Relaxed structures: Pnma IrGe(001) on P-3m1 Nd2O3(01-11)

4 cells of IrGe(001) on 3 of Nd2O3(01-11), with [010] along [1-213]; the film is strained by +2.0% and −2.0% in the plane and +0.2% along its normal. The learned potential PET-MAD placed the film on the substrate, for up to three pairs of terminations. DFT then relaxed up to 6 Å on each side of the interface, with the rest of the substrate held and the rest of the film rigid, and the same atoms of each slab alone.

The interface (32 Ge, 32 Ir, 42 Nd and 63 O atoms), relaxed in r2SCAN+rVV10:
169
Lattice="-1.9206 6.8462 0 -11.5235 0 0 0 0 46.08" pbc="T T F"
O -9.603 5.877 6.778
O -5.762 5.877 6.778
O -1.921 5.877 6.778
Nd -11.526 4.708 7.419
Nd -7.685 4.708 7.419
Nd -3.844 4.708 7.419
O -9.602 2.781 7.814
O -5.761 2.781 7.814
O -1.92 2.781 7.814
Nd -11.524 1.029 7.941
Nd -7.683 1.029 7.941
Nd -3.842 1.029 7.941
O -11.522 6.766 8.653
O -7.681 6.766 8.653
O -3.84 6.766 8.653
O -11.522 4.23 9.707
O -7.681 4.23 9.707
O -3.84 4.23 9.707
Nd -9.603 3.062 10.396
Nd -5.762 3.062 10.396
Nd -1.921 3.062 10.396
O -11.524 1.26 10.589
O -7.683 1.26 10.589
O -3.842 1.26 10.589
Nd -11.523 6.3 10.935
Nd -7.681 6.3 10.935
Nd -3.84 6.3 10.935
O -9.601 5.154 11.614
O -5.759 5.154 11.614
O -1.918 5.154 11.614
O -9.603 2.55 12.769
O -5.762 2.55 12.769
O -1.921 2.55 12.769
Nd -11.524 1.449 13.426
Nd -7.682 1.449 13.426
Nd -3.841 1.449 13.426
O -11.524 6.465 13.677
O -7.682 6.465 13.677
O -3.841 6.465 13.677
Nd -9.603 4.635 13.928
Nd -5.762 4.635 13.928
Nd -1.921 4.635 13.928
O -11.524 3.535 14.586
O -7.682 3.535 14.586
O -3.841 3.535 14.586
O -11.524 0.933 15.676
O -7.682 0.933 15.676
O -3.841 0.933 15.676
Nd -11.524 6.679 16.333
Nd -7.682 6.679 16.333
Nd -3.841 6.679 16.333
O -9.603 4.849 16.585
O -5.762 4.849 16.585
O -1.921 4.849 16.585
Nd -11.524 3.019 16.836
Nd -7.682 3.019 16.836
Nd -3.841 3.019 16.836
O -9.603 1.919 17.493
O -5.762 1.919 17.493
O -1.921 1.919 17.493
O -11.524 6.163 18.584
O -7.682 6.163 18.584
O -3.841 6.163 18.584
Nd -9.603 5.063 19.241
Nd -5.762 5.063 19.241
Nd -1.921 5.063 19.241
O -11.524 3.233 19.492
O -7.682 3.233 19.492
O -3.841 3.233 19.492
Nd -9.603 1.403 19.743
Nd -5.762 1.403 19.743
Nd -1.921 1.403 19.743
O -11.524 0.302 20.4
O -7.682 0.302 20.4
O -3.841 0.302 20.4
O -9.679 4.545 21.518
O -5.733 4.524 21.502
O -1.866 4.526 21.507
Nd -7.726 3.451 22.145
Nd -3.815 3.472 22.185
O -9.633 1.57 22.257
Nd -11.484 3.39 22.317
O -1.835 1.61 22.55
O -5.802 1.678 22.477
Nd -5.73 6.615 22.632
Nd -1.858 6.625 22.607
Nd -9.712 6.659 22.682
O -7.705 5.571 23.183
O -3.764 5.555 23.379
O -11.604 5.459 23.506
O -3.821 2.916 24.405
O -7.786 3.023 24.427
O -11.305 2.794 24.628
O -3.866 0.065 25.006
Nd -5.795 1.875 24.977
O -7.791 0.177 25.081
Nd -1.945 1.686 25.06
Nd -7.509 5.223 25.406
Nd -9.407 1.94 25.636
Nd -3.884 4.94 25.646
Nd -11.45 4.997 25.756
O -2.052 6.776 25.849
O -1.925 3.705 26.116
O -5.801 3.905 26.148
O -9.366 4.24 26.423
Ge -6.965 1.488 27.847
Ge -2.316 6.838 27.76
Ge -2.085 3.243 27.94
Ge -8.601 4.695 28.125
Ir -5.046 0.192 28.447
Ir -6.21 3.917 28.429
Ir -2.547 0.912 28.633
Ir -11.49 2.228 28.644
Ir -12.325 5.228 28.814
Ir -3.578 4.874 28.895
Ir -8.732 2.492 29.108
Ir -9.826 6.478 29.135
Ge -4.484 2.456 29.567
Ge -10.029 0.579 29.895
Ge -10.513 4.085 29.852
Ge -5.611 5.729 29.934
Ge -7.069 3.423 30.748
Ge -6.166 0.046 30.784
Ge -1.095 1.642 30.75
Ge -2.049 5.063 30.915
Ir -3.094 2.861 31.641
Ir -8.337 1.155 31.73
Ir -4.021 6.32 31.687
Ir -9.241 4.569 31.765
Ir -11 0.329 32.148
Ir -5.678 2.008 32.138
Ir -11.949 3.68 32.114
Ir -6.655 5.453 32.188
Ge -3.574 0.86 33.024
Ge -9.816 2.572 33.024
Ge -4.535 4.284 33.024
Ge -10.776 5.995 33.024
Ge -7.318 1.471 33.995
Ge -2.036 3.183 33.995
Ge -8.278 4.894 33.995
Ge -2.996 6.606 33.995
Ir -5.191 0.32 34.826
Ir -11.433 2.031 34.826
Ir -6.151 3.743 34.826
Ir -12.393 5.454 34.826
Ir -2.552 1.167 35.35
Ir -8.794 2.878 35.35
Ir -3.512 4.59 35.35
Ir -9.754 6.302 35.35
Ge -9.929 0.638 36.165
Ge -4.648 2.35 36.165
Ge -10.89 4.061 36.165
Ge -5.608 5.773 36.165
Ge -6.229 0.001 37.128
Ge -0.948 1.713 37.128
Ge -7.189 3.424 37.128
Ge -1.908 5.136 37.128
Ir -8.287 1.184 37.954
Ir -3.006 2.896 37.954
Ir -9.248 4.607 37.954
Ir -3.966 6.319 37.954
Ir -10.957 0.319 38.403
Ir -5.675 2.03 38.403
Ir -11.917 3.742 38.403
Ir -6.635 5.453 38.403
Ge -3.623 0.837 39.097
Ge -9.865 2.548 39.097
Ge -4.584 4.26 39.097
Ge -10.825 5.971 39.097

The strained slab of Pnma IrGe(001) alone (32 Ge and 32 Ir atoms), relaxed in r2SCAN+rVV10:
64
Lattice="-1.9206 6.8462 0 -11.5235 0 0 0 0 25.6" pbc="T T F"
Ge -6.962 1.664 7.133
Ge -1.659 3.372 7.13
Ge -8.389 4.879 7.439
Ge -3.113 6.578 7.433
Ir -5.171 0.204 7.971
Ir -11.383 1.92 7.968
Ir -6.189 3.882 8.01
Ir -12.395 5.611 7.97
Ir -2.63 1.415 8.32
Ir -9.86 6.561 8.295
Ir -8.774 2.664 8.395
Ir -3.484 4.367 8.412
Ge -10.821 4.09 9.11
Ge -4.698 2.328 9.231
Ge -5.371 5.886 9.18
Ge -9.914 0.659 9.387
Ge -0.952 1.726 10.179
Ge -7.178 3.443 10.213
Ge -1.878 5.12 10.201
Ge -8.148 6.82 10.173
Ir -9.284 4.607 11.008
Ir -8.274 1.198 11.09
Ir -3.021 2.898 11.053
Ir -3.97 6.32 11.07
Ir -5.643 2.021 11.511
Ir -11.879 3.732 11.504
Ir -6.627 5.466 11.54
Ir -10.952 0.331 11.576
Ge -3.533 0.885 12.389
Ge -9.775 2.597 12.389
Ge -4.493 4.308 12.389
Ge -10.735 6.02 12.389
Ge -7.276 1.496 13.36
Ge -1.995 3.207 13.36
Ge -8.237 4.919 13.36
Ge -2.955 6.63 13.36
Ir -5.15 0.344 14.191
Ir -11.392 2.056 14.191
Ir -6.11 3.767 14.191
Ir -12.352 5.479 14.191
Ir -2.51 1.191 14.715
Ir -8.752 2.903 14.715
Ir -3.471 4.614 14.715
Ir -9.713 6.326 14.715
Ge -9.888 0.663 15.531
Ge -4.606 2.374 15.531
Ge -10.848 4.086 15.531
Ge -5.567 5.798 15.531
Ge -6.188 0.026 16.493
Ge -0.906 1.737 16.493
Ge -7.148 3.449 16.493
Ge -1.866 5.16 16.493
Ir -8.246 1.209 17.319
Ir -2.964 2.92 17.319
Ir -9.206 4.632 17.319
Ir -3.924 6.344 17.319
Ir -10.915 0.343 17.768
Ir -5.634 2.055 17.768
Ir -11.876 3.766 17.768
Ir -6.594 5.478 17.768
Ge -3.582 0.861 18.462
Ge -9.824 2.573 18.462
Ge -4.542 4.284 18.462
Ge -10.784 5.996 18.462
